Relaxed structures: amorphous In50Sn29Mg21 oxide

A learned potential made each cell by melting and quenching, and DFT then relaxed it at 0 K.

A cell of the glass, with its volume free (In20Mg8O60Sn11), relaxed in r2SCAN+rVV10:
99
Lattice="10.9176 0 0 0 10.9176 0 0 0 10.9176" pbc="T T T"
O 6.319 0.232 0.001
In 2.138 6.639 0.036
O 10.584 3.104 0.14
O 8.026 2.54 0.366
O 2.339 8.657 0.486
O 0.598 0.124 0.646
O 5.046 2.803 0.63
O 3.563 0.345 0.717
Mg 8.84 4.29 0.669
In 6.33 6.913 0.739
In 7.887 9.709 0.708
O 2.218 2.883 0.952
In 9.767 1.425 1.057
In 4.374 9.4 1.088
O 8.181 6.135 1.237
Mg 0.732 4.409 1.305
Sn 3.88 4.234 1.421
Sn 0.466 9.03 1.519
In 6.577 1.755 1.554
O 9.394 8.565 1.746
Sn 2.056 1.044 1.826
O 2.343 5.514 1.892
O 5.389 5.551 1.893
O 6.333 8.733 1.871
O 8.364 0.296 2.129
O 10.016 4.652 2.243
In 9.524 6.603 2.84
O 0.566 7.437 2.756
O 0.341 1.903 2.854
O 3.955 8.647 2.968
O 1.293 10.192 3.025
O 5.97 1.011 3.374
O 4.024 3.855 3.373
O 8.384 2.613 3.504
O 2.848 1.071 3.718
Mg 10.242 3.476 3.699
Mg 1.835 6.302 3.666
Mg 5.516 5.137 3.832
In 5.824 8.708 4.023
Sn 7.927 0.713 4.074
In 4.565 2.184 4.411
O 0.773 4.817 4.384
O 8.337 5.7 4.388
Sn 0.835 0.794 4.509
In 2.972 9.559 4.473
O 7.589 9.658 4.586
O 9.841 0.358 4.925
O 5.231 6.774 4.857
O 6.005 3.738 5.146
Mg 7.959 3.687 5.096
O 4.815 10.049 5.345
O 2.367 7.569 5.376
O 9.9 3.251 5.735
O 9.942 7.986 5.775
O 1.643 10.395 5.844
O 7.468 1.327 6.002
O 1.321 2.136 6.004
Sn 0.829 4.166 6.217
Sn 8.8 6.349 6.192
O 4.313 1.845 6.437
Sn 3.941 6.665 6.373
In 8.469 9.375 6.45
Mg 0.8 8.569 6.455
O 2.705 4.936 6.588
In 9.514 1.416 6.768
In 5.647 0.283 6.955
O 7.927 4.553 7.021
O 10.406 5.631 7.127
O 7.546 7.546 7.104
In 5.982 3.542 7.217
In 2.536 0.978 7.337
O 4.538 8.181 7.497
O 9.906 10.401 7.529
O 4.954 5.31 7.743
O 7.058 10.107 7.944
O 0.705 3.847 8.291
O 1.312 9.177 8.251
Sn 9.531 4.224 8.369
O 3.958 10.813 8.548
O 6.124 1.986 8.574
O 9.115 2.31 8.553
Sn 3.181 4.791 8.609
In 6.309 8.288 8.631
O 1.024 0.9 8.815
O 2.483 6.682 8.762
O 3.158 2.755 8.917
In 3.161 8.777 9.002
Sn 10.828 10.237 9.314
Mg 7.726 1.32 9.617
O 8.652 5.195 9.775
In 1.244 2.591 9.898
In 4.624 1.388 10.01
O 7.624 8.027 10.24
O 9.151 0.03 10.311
O 4.867 8.166 10.319
O 10.758 8.591 10.45
O 3.616 5.11 10.526
In 9.472 6.954 10.585
O 0.288 5.805 10.849

A cell of the glass, with its volume free (In20Mg8O62Sn12), relaxed in r2SCAN+rVV10:
102
Lattice="10.9192 0 0 0 10.9192 0 0 0 10.9192" pbc="T T T"
Mg 4.076 5.687 0.171
O 3.312 10.557 0.203
O 6.468 0.887 0.418
O 9.83 3.293 0.352
O 8.333 6.207 0.58
Sn 2.688 8.712 0.787
In 10.219 7.45 0.879
In 2.772 1.586 0.966
O 9.173 0.562 1.056
O 4.074 3.228 1.054
O 6.991 9.165 1.176
O 5.663 6.262 1.304
O 0.868 8.817 1.489
O 2.943 6.787 1.566
Mg 5.383 10.622 1.574
O 6.717 3.299 1.681
O 0.848 1.478 1.894
Mg 7.844 1.688 2.005
In 7.244 5.242 2.042
In 10.735 3.484 2.229
O 10.789 5.612 2.297
O 4.155 9.166 2.275
O 9.43 7.989 2.7
O 3.911 0.955 2.753
O 6.836 0.226 3.02
In 4.832 3.077 3.024
O 1.721 3.663 3.031
In 4.681 7.15 2.953
In 7.903 9.322 3.083
In 1.875 5.734 3.159
O 9.172 2.523 3.334
Mg 0.261 9.209 3.34
O 4.14 5.168 3.581
O 6.499 7.843 3.663
In 2.029 1.773 3.926
O 7.882 5.335 3.945
In 9.811 6.43 4.073
Sn 3.596 9.997 4.081
O 9.606 10.163 4.148
O 1.705 10.547 4.09
O 0.805 7.436 4.249
O 6.358 2.778 4.467
Mg 9.977 1.08 4.584
O 3.629 8.073 4.705
Sn 8.187 3.567 4.889
In 6.651 0.724 5.018
O 3.668 2.608 4.959
O 10.038 4.525 5.083
O 4.702 0.003 5.418
O 0.566 2.102 5.453
O 1.951 5.269 5.463
In 3.952 4.606 5.639
In 6.652 7.312 5.597
Mg 2.08 7.307 5.694
O 8.822 7.38 5.698
O 7.17 9.704 5.73
O 8.507 1.604 5.762
Mg 9.162 9.458 5.915
O 5.7 5.59 6.172
Sn 0.519 4.083 6.389
In 4.269 1.528 6.877
O 7.808 3.858 6.853
O 10.467 10.686 6.864
O 2.533 0.496 7.335
O 6.447 0.976 7.393
Sn 0.757 1.281 7.429
O 4.454 3.583 7.42
O 5.838 7.907 7.435
O 2.767 6.988 7.48
O 1.856 3.152 7.561
O 10.916 5.521 7.676
In 9.274 6.933 7.689
Sn 6.531 9.81 7.7
Sn 8.258 2.069 7.809
O 10.222 2.668 7.834
O 8.547 8.991 7.778
In 6.265 4.736 8.027
O 0.144 8.102 7.99
O 4.473 9.989 8.242
Sn 4.084 8.075 8.477
Sn 10.176 9.785 8.711
O 7.793 6.072 8.871
Sn 1.273 6.632 8.919
O 8.802 0.539 9.123
Sn 3.129 3.506 9.141
Mg 3.075 0.103 9.221
O 0.676 0.193 9.335
O 4.214 1.792 9.341
O 7.54 3.239 9.369
O 6.709 9.398 9.631
O 5.044 4.5 9.779
O 2.512 5.299 9.786
O 2.295 8.282 9.759
In 9.072 4.759 10.06
O 10.652 6.263 10.162
O 4.749 7.378 10.173
O 1.745 2.42 10.262
O 9.46 9.048 10.468
In 5.807 2.718 10.651
In 6.77 7.5 10.698
Sn 7.933 10.477 10.789
In 10.742 1.434 10.857

A cell of the glass, with its volume free (In20Mg9O61Sn11), relaxed in r2SCAN+rVV10:
101
Lattice="10.8486 0 0 0 10.8486 0 0 0 10.8486" pbc="T T T"
O 3.667 3.869 0.04
Sn 8.68 9.964 0.09
O 8.246 1.193 0.318
Mg 10.418 1.713 0.472
O 9.551 8.257 0.678
O 8.718 5.488 0.762
O 2.472 6.491 0.754
In 0.745 7.784 0.827
Sn 6.524 1.632 1.341
O 1.056 4.309 1.515
In 6.747 5.56 1.477
O 4.369 8.611 1.517
Mg 3.336 10.446 1.458
O 6.308 3.511 1.904
O 1.764 9.305 1.894
O 7.798 9.951 1.873
O 5.053 0.485 2.1
O 1.966 1.135 2.097
Mg 6.063 9.375 2.058
O 10.097 2.495 2.273
In 10.016 5.064 2.308
Mg 2.816 5.371 2.28
O 6.663 7.408 2.633
O 10.144 10.401 2.738
In 9.078 8.505 2.793
O 10.715 7.079 2.857
Sn 1.207 2.796 3.016
O 4.803 5.598 2.966
O 7.41 1.508 3.201
O 8.147 5.113 3.242
O 2.943 3.716 3.32
Sn 4.548 7.653 3.427
Sn 1.236 10.484 3.413
O 2.704 6.929 3.63
Sn 9.35 1.163 3.686
Mg 7.398 3.415 3.735
O 5.571 9.372 3.997
O 0.294 4.454 4.073
In 4.928 0.605 4.223
O 0.498 1.329 4.359
Sn 4.387 4.286 4.541
In 7.097 6.387 4.503
O 3.05 10.534 4.481
In 1.044 7.275 4.71
O 8.476 8.066 4.775
O 8.87 2.8 5.047
O 0.683 9.318 5.016
O 6.282 4.325 5.135
O 5.216 7.108 5.342
O 8.861 10.805 5.295
O 4.114 2.455 5.449
Mg 7.086 9.59 5.426
O 6.28 0.558 5.756
Sn 10.167 4.268 5.797
O 8.456 5.634 5.948
O 3.356 5.199 6.03
Mg 8.03 1.434 6.308
O 0.107 6.281 6.34
O 0.734 2.874 6.432
In 2.902 10.095 6.521
In 10.45 10.433 6.583
O 2.542 7.988 6.668
Sn 9.033 7.446 6.766
Mg 5.193 1.734 6.992
In 2.646 3.504 6.996
Sn 4.159 6.837 7.099
O 7.383 8.56 7.094
In 7.258 4.489 7.265
O 6.932 2.449 7.5
O 1.331 0.12 7.564
O 10.408 8.604 7.641
O 4.226 0.23 7.726
O 9.447 4.005 7.672
O 9.449 1.148 7.829
O 5.755 5.853 7.826
In 1.129 7.194 8.247
O 4.233 3.06 8.271
Sn 0.035 2.524 8.372
O 8.452 6.577 8.519
O 1.347 4.09 8.554
O 4.744 8.369 8.665
O 3.132 6.159 8.79
In 6.74 7.663 8.962
Mg 5.157 10.331 9.279
In 7.789 2.187 9.369
O 7.155 4.201 9.502
In 5.067 4.685 9.54
In 1.454 10.512 9.633
In 9.283 5.117 9.71
O 1.804 8.494 9.84
O 1.372 1.785 9.859
O 0.248 6.219 9.929
In 3.59 1.965 10.001
O 9.778 3.039 10.017
O 6.979 9.536 9.956
O 5.767 1.481 10.254
In 1.822 4.824 10.406
O 3.47 10.752 10.397
O 10.405 10.778 10.444
In 3.8 7.643 10.485
O 5.681 6.443 10.639

A cell of the glass, with its volume free (In20Mg8O62Sn12), relaxed in r2SCAN+rVV10:
102
Lattice="10.91 0 0 0 10.91 0 0 0 10.91" pbc="T T T"
In 0.611 10.488 0.215
Sn 6.232 2.068 0.358
O 7.428 9.117 0.382
O 6.226 6.536 0.58
In 1.571 6.663 0.736
O 5 0.496 0.896
Mg 8.114 5.304 0.972
O 2.286 2.903 1.22
O 0.167 8.155 1.163
O 5.259 3.686 1.313
O 9.84 10.439 1.459
Mg 7.941 10.732 1.498
O 4.576 8.482 1.647
O 7.341 1.643 1.966
O 0.091 5.636 2.011
O 3.158 5.951 1.963
O 8.455 7.03 2.014
Sn 6.655 7.964 2.014
O 1.78 10.667 2.061
Sn 3.544 3.975 2.295
In 4.035 10.466 2.439
O 10.433 2.534 2.507
In 1.528 1.707 2.845
O 8.305 4.389 2.857
Sn 10.22 7.293 2.942
O 6.861 9.714 2.974
O 3.638 1.564 3.231
In 10.783 10.167 3.242
Sn 8.476 2.395 3.383
Sn 10.727 4.276 3.444
O 5.894 6.744 3.436
In 3.855 7.36 3.467
O 1.828 3.845 3.675
O 9.317 8.822 3.922
O 8.959 0.545 4.005
O 0.979 8.197 3.986
O 4.57 4.126 4.062
In 6.657 4.988 4.248
O 3.781 9.352 4.253
In 5.047 2.064 4.597
O 10.306 5.879 4.555
O 0.934 0.463 4.683
O 7.005 2.882 4.775
Sn 7.752 9.816 4.815
O 9.801 3.061 4.967
O 6.103 0.359 5.183
Mg 2.06 9.657 5.213
O 3.368 6.393 5.262
In 2.8 4.334 5.503
Mg 10.108 1.043 5.631
In 0.37 7.163 5.924
O 6.605 8.584 5.949
O 6.532 5.841 6.16
O 3.765 2.388 6.271
O 1.236 3.147 6.282
O 9.44 7.886 6.418
In 4.96 9.846 6.399
O 8.673 10.75 6.425
O 3.023 10.65 6.711
In 7.136 1.515 6.76
O 1.041 8.946 6.791
Sn 1.94 1.373 6.912
In 10.256 3.864 6.866
Sn 4.807 6.488 6.866
Mg 7.806 7.172 7.085
O 3.653 4.88 7.348
O 3.919 8.199 7.324
O 0.087 0.812 7.417
O 0.889 5.722 7.4
O 6.14 3.284 7.532
O 8.707 2.462 7.694
O 8.915 5.374 7.69
In 9.939 9.43 7.663
O 6.125 0.071 7.819
Sn 4.31 3.053 8.227
Mg 7.679 4.029 8.485
In 2.173 8.772 8.515
O 2.586 2.027 8.707
O 8.015 8.545 8.685
Mg 2.505 5.619 8.806
O 5.526 6.378 8.829
O 10.62 3.627 8.96
Sn 10.434 5.78 9.048
In 9.749 1.468 9.23
O 0.043 7.78 9.16
Sn 6.936 10.058 9.404
O 5.023 9.599 9.645
O 9.922 10.237 9.591
O 5.04 1.891 9.679
O 3.597 4.256 9.8
O 2.843 7.263 9.939
O 2.276 10.202 9.954
Mg 3.949 0.299 10.087
In 1.477 3.143 10.221
O 1.145 5.255 10.218
O 7.678 0.824 10.305
In 4.797 7.783 10.43
O 7.235 3.828 10.463
In 5.426 4.933 10.468
O 9.11 6.15 10.458
In 9.308 8.254 10.611
O 0.242 1.59 10.713

A cell of the glass, with its volume free (In20Mg9O63Sn12), relaxed in r2SCAN+rVV10:
104
Lattice="10.9515 0 0 0 10.9515 0 0 0 10.9515" pbc="T T T"
O 9.841 7.234 0.094
O 7.581 5.004 0.226
Mg 0.858 6.925 0.244
O 5.301 0.539 0.253
O 5.128 3.185 0.29
In 3.724 7.958 0.404
Mg 1.526 10.214 0.438
Mg 6.664 6.78 0.509
O 8.116 10.052 0.522
In 0.587 2.43 0.578
O 2.597 3.257 0.884
Sn 3.688 1.508 0.973
O 2.737 6.07 1.098
Mg 9.206 5.615 1.362
Sn 6.886 3.463 1.483
O 5.549 8.324 1.531
In 9.26 8.71 1.528
O 10.873 4.238 1.594
O 9.852 1.697 1.746
O 1.635 1.02 1.781
O 2.858 9.317 1.761
O 0.127 9.561 1.825
O 8.006 7.138 2.04
O 7.12 1.666 2.307
O 0.537 6.931 2.316
In 1.554 5.15 2.644
O 8.434 4.262 2.711
Sn 10.91 0.322 2.884
O 4.087 1.137 2.868
O 5.847 4.379 2.966
In 4.385 10.038 2.976
Sn 10.019 3.241 3.308
In 6.611 7.899 3.389
In 1.507 8.435 3.359
O 9.158 10.475 3.649
Mg 2.402 1.874 3.666
O 2.725 3.843 3.716
O 6.287 10.008 3.771
Sn 7.395 0.76 4.022
O 0.424 1.973 3.992
O 1.327 10.399 4.035
Mg 4.406 4.924 4.158
O 0.1 4.721 4.33
Mg 7.283 3.889 4.434
O 3.409 8.899 4.454
O 8.753 2.357 4.711
O 2.824 6.234 4.815
O 5.503 6.672 4.774
O 8.19 7.964 4.797
O 10.9 8.162 5.015
O 6.233 2.098 5.1
In 10.058 6.271 5.3
O 2.872 1.382 5.49
O 8.25 5.272 5.512
Sn 9.392 9.436 5.503
In 1.94 4.489 5.66
O 7.957 -0.001 5.92
Sn 3.921 7.618 5.915
O 4.242 3.832 6.001
In 1.892 10.545 5.967
Sn 4.648 1.757 6.228
In 7.142 6.812 6.322
O 10.629 10.82 6.362
In 9.272 1.677 6.718
O 4.834 10.73 6.665
O 0.565 5.933 6.857
O 5.637 8.198 6.982
O 2.619 8.845 7.084
O 1.253 3.324 7.174
O 8.393 8.506 7.329
In 6.711 9.983 7.286
O 9.329 3.474 7.738
O 3.682 6.503 7.663
In 4.772 4.644 7.813
O 1.817 0.273 7.973
O 6.493 5.792 8.066
O 4.234 1.626 8.315
O 6.301 3.126 8.266
Sn 0.026 4.557 8.336
In 1.659 7.364 8.321
O 9.098 0.666 8.551
O 10.76 8.516 8.552
In 3.69 10.383 8.601
In 10.876 10.576 8.586
In 2.203 2.237 8.732
O 9.293 5.795 8.695
Mg 5.434 7.349 8.832
In 7.827 4.33 9.056
O 6.578 10.906 9.087
O 3.345 4.018 9.154
Sn 9.048 7.692 9.193
O 0.414 2.971 9.605
O 1.088 5.776 9.582
Sn 5.9 1.741 9.657
O 4.662 8.967 9.714
O 7.182 7.911 9.888
O 2.745 0.679 10.34
O 1.912 8.404 10.312
O 4.928 6.243 10.518
O 10.949 0.285 10.573
O 7.635 2.456 10.594
In 8.912 0.812 10.718
Mg 6.313 9.714 10.727
Sn 3.698 4.701 10.948

A cell of the glass, with its volume free (In20Mg8O60Sn11), relaxed in r2SCAN+rVV10:
99
Lattice="10.8122 0 0 0 10.8122 0 0 0 10.8122" pbc="T T T"
In 1.808 1.813 0.148
O 3.753 6.676 0.096
O 8.956 9.135 0.088
O 6.033 9.247 0.142
Sn 0.155 4.881 0.32
In 9.009 2.27 0.35
O 3.168 9.54 0.509
O 7.442 3.715 0.644
Mg 3.418 4.543 0.662
O 9.283 5.995 0.834
O 5.738 0.916 0.859
In 7.508 10.529 1.1
O 3.516 2.623 1.265
O 1.156 8.12 1.337
In 9.904 7.869 1.436
O 1.755 5.137 1.501
In 5.773 2.863 1.563
In 5.353 6.751 1.602
O 10.137 3.598 1.745
O 9.048 0.951 2.041
O 4.953 4.755 1.986
O 1.407 1.237 2.105
Sn 2.631 9.146 2.407
O 7.204 6.862 2.583
In 8.582 5.053 2.697
O 3.925 7.664 2.858
Sn 3.133 1.87 3.148
O 9.22 8.777 3.103
In 10.712 2.161 3.202
O 7.04 10.123 3.177
O 3.71 10.643 3.325
O 5.177 2.099 3.529
In 1.502 5.225 3.46
O 10.257 6.227 3.63
O 7.483 3.605 3.69
Mg 8.87 10.73 3.783
Sn 7.397 8.22 4.025
O 1.452 9.117 3.963
O 3.128 3.75 4.085
Mg 5.291 4.036 4.266
In 5.644 0.265 4.512
O 0.333 3.801 4.52
Mg 10.61 8.213 4.47
O 1.897 1.362 4.714
O 9.531 1.559 4.776
O 5.551 5.844 4.949
In 3.893 6.923 4.86
O 5.837 8.936 5.107
Mg 2.628 10.255 5.096
O 2.011 6.123 5.199
O 9.511 9.69 5.363
Sn 7.986 2.809 5.575
O 8.057 7.233 5.597
In 1.925 3.21 5.849
In 10.421 5.482 5.815
O 7.193 0.899 5.892
O 6.078 3.45 6.109
O 3.384 8.453 6.1
O 4.315 0.098 6.194
O 8.591 4.636 6.155
In 10.544 0.4 6.341
Mg 6.885 5.771 6.449
O 10.754 7.475 6.42
O 1.53 10.174 6.72
Sn 5.094 9.128 7.008
In 8.949 8.431 7.055
O 3.45 2.747 7.2
O 0.991 1.772 7.273
O 0.81 4.486 7.282
In 1.663 8.194 7.322
O 8.862 2.205 7.46
O 5.655 7.261 7.635
In 2.878 0.708 7.706
Sn 5.21 3.23 7.924
O 6.925 9.58 7.911
Sn 7.642 0.689 8.037
O 9.431 10.311 7.976
O 6.388 4.842 8.373
In 10.644 2.925 8.46
O 2.894 6.896 8.486
O 5.854 1.494 8.632
O 8.489 6.995 8.616
Mg 2.019 5.069 8.719
O 4.095 9.668 8.678
Sn 4.814 6.262 9.122
O 1.022 9.055 9.244
O 3.986 4.431 9.33
O 3.251 1.133 9.698
In 7.352 8.334 9.665
O 9.557 4.014 9.821
Mg 10.243 10.261 9.754
In 7.894 5.231 9.857
O 0.839 6.288 9.912
O 8.113 0.716 10.039
O 1.414 3.667 10.041
O 10.747 1.349 10.125
Sn 2.108 7.823 10.357
Sn 4.644 10.65 10.367
O 6.357 6.561 10.492
